Relaxed surfaces of TiMg2B4 (R-3m)

Miller indices refer to the conventional cell with roughly a = 3.0 Å, c = 28.0 Å. A slab's termination, or an adsorbate's site, needn't be the most stable one. Unless it was free, the lattice is the bulk crystal's, which may come from another functional.

A (0001) slab (8 B, 4 Mg and 2 Ti atoms), relaxed in r2SCAN:
14
Lattice="3.0558 0 0 -1.5279 2.6464 0 0 0 30.7522" pbc="T T F"
Mg 0 0 7.323
B 1.528 0.882 9.117
B 0 1.764 9.118
Ti 0 0 10.698
B 1.528 0.882 12.296
B 0 1.764 12.296
Mg 0 0 14.048
Mg 0 1.764 16.705
B 0 0 18.456
B 1.528 0.882 18.456
Ti 0 1.764 20.054
B 0 0 21.634
B 1.528 0.882 21.635
Mg 0 1.764 23.429
